Relaxed crystal structures

K7Cu5Si5H10 (P321), relaxed in HSE06:
{"group": "P321", "cell": {"a": 8.254, "c": 10.941}, "sites": [["K", "6g", 0.4121, 0.0151, 0.2232], ["K", "1b", 0, 0, 0.5], ["Si", "3e", 0.8204, 0, 0], ["Si", "2c", 0, 0, 0.1674], ["Cu", "2d", "1/3", "2/3", 0.0146], ["Cu", "3f", 0.6338, 0, 0.5], ["H", "2d", "1/3", "2/3", 0.1561], ["H", "2d", "1/3", "2/3", 0.8739], ["H", "6g", 0.6852, 0.072, 0.3683]]}

Cu12Si3S8 (Fm-3m), relaxed in HSE06:
{"group": "Fm-3m", "cell": {"a": 13.732}, "sites": [["Si", "4a", 0, 0, 0], ["Si", "8c", 0.25, 0.25, 0.25], ["Cu", "48h", 0, 0.1336, 0.1336], ["S", "32f", 0.1598, 0.1598, 0.1598]]}

KCu2SiS2F3 (P-4), relaxed in HSE06:
{"group": "P-4", "cell": {"a": 6.214, "c": 10.585}, "sites": [["Si", "1a", 0, 0, 0], ["Si", "1d", 0.5, 0.5, 0.5], ["S", "4h", 0.2022, 0.2048, 0.1146], ["Cu", "4h", 0.504, 0.2036, 0.005], ["K", "2g", 0, 0.5, 0.3782], ["F", "2f", 0.5, 0.5, 0.3406], ["F", "4h", 0.6938, 0.6937, 0.5002]]}

RbCu2SiS2F3 (P-4), relaxed in HSE06:
{"group": "P-4", "cell": {"a": 6.219, "c": 11.654}, "sites": [["Si", "1a", 0, 0, 0], ["Si", "1d", 0.5, 0.5, 0.5], ["S", "4h", 0.2028, 0.2044, 0.104], ["Cu", "4h", 0.5029, 0.2032, 0.0032], ["Rb", "2g", 0, 0.5, 0.3675], ["F", "2f", 0.5, 0.5, 0.3545], ["F", "4h", 0.6931, 0.6932, 0.5001]]}

NaCu2SiS2F3 (P-4), relaxed in HSE06:
{"group": "P-4", "cell": {"a": 6.17, "c": 9.483}, "sites": [["Si", "1a", 0, 0, 0], ["Si", "1d", 0.5, 0.5, 0.5], ["S", "4h", 0.1986, 0.2072, 0.1296], ["Cu", "4h", 0.5, 0.2041, 0.0044], ["Na", "2g", 0, 0.5, 0.4453], ["F", "2f", 0.5, 0.5, 0.3255], ["F", "4h", 0.6969, 0.6969, 0.5009]]}

Cu2Zn2SiS2Cl2 (I-4m2), relaxed in HSE06:
{"group": "I-4m2", "cell": {"a": 11.595, "c": 5.503}, "sites": [["Si", "2a", 0, 0, 0], ["Si", "2d", 0, 0.5, 0.75], ["Zn", "8i", 0.1654, 0, 0.2338], ["Cu", "8h", 0.1451, 0.6451, 0.25], ["Cl", "8g", 0.3242, 0.3242, 0], ["S", "8i", 0.3479, 0, 0.0283]]}

NaCu2SiS2F3 (P2), relaxed in HSE06:
{"group": "P2", "cell": {"a": 6.26, "b": 6.27, "c": 9.35, "beta": 114.23}, "sites": [["Si", "1a", 0, 0, 0], ["Si", "1b", 0, 0.308, 0.5], ["S", "2e", 0.2882, 0.2036, 0.1384], ["S", "2e", 0.8822, 0.7963, 0.1402], ["Cu", "1c", 0.5, 0.1943, 0], ["Cu", "1c", 0.5, 0.7889, 0], ["Cu", "2e", 0.1922, 0.4882, -0.016], ["Na", "1d", 0.5, 0.3015, 0.5], ["Na", "1b", 0, 0.8084, 0.5], ["F", "2e", 0.8954, 0.3089, 0.3053], ["F", "2e", 0.1992, 0.5009, 0.5085], ["F", "2e", 0.1969, 0.1144, 0.5073]]}

Cu4Si5S8 (I-4m2), relaxed in HSE06:
{"group": "I-4m2", "cell": {"a": 11.272, "c": 5.03}, "sites": [["Cu", "8g", 0.1606, 0.1606, 0], ["Si", "2c", 0, 0.5, 0.25], ["Si", "8i", 0.3298, 0, 0.4982], ["S", "8h", 0.338, 0.838, 0.25], ["S", "8i", 0.1716, 0, 0.7087]]}

Cu4Si5S8 (I-4m2), relaxed in HSE06:
{"group": "I-4m2", "cell": {"a": 12.717, "c": 5.243}, "sites": [["Cu", "8g", 0.1108, 0.1108, 0], ["Si", "2c", 0, 0.5, 0.25], ["Si", "8i", 0.3564, 0, 0.0288], ["S", "8h", 0.3573, 0.8573, 0.25], ["S", "8i", 0.2141, 0, 0.8114]]}

Cu4Si5S8 (I-4), relaxed in HSE06:
{"group": "I-4", "cell": {"a": 13.135, "c": 5.219}, "sites": [["Si", "2a", 0, 0, 0], ["Si", "8g", 0.1241, 0.0683, 0.269], ["Cu", "8g", 0.3074, 0.2712, 0.277], ["S", "8g", 0.056, 0.1867, 0.5026], ["S", "8g", 0.2526, 0.1282, 0.0852]]}
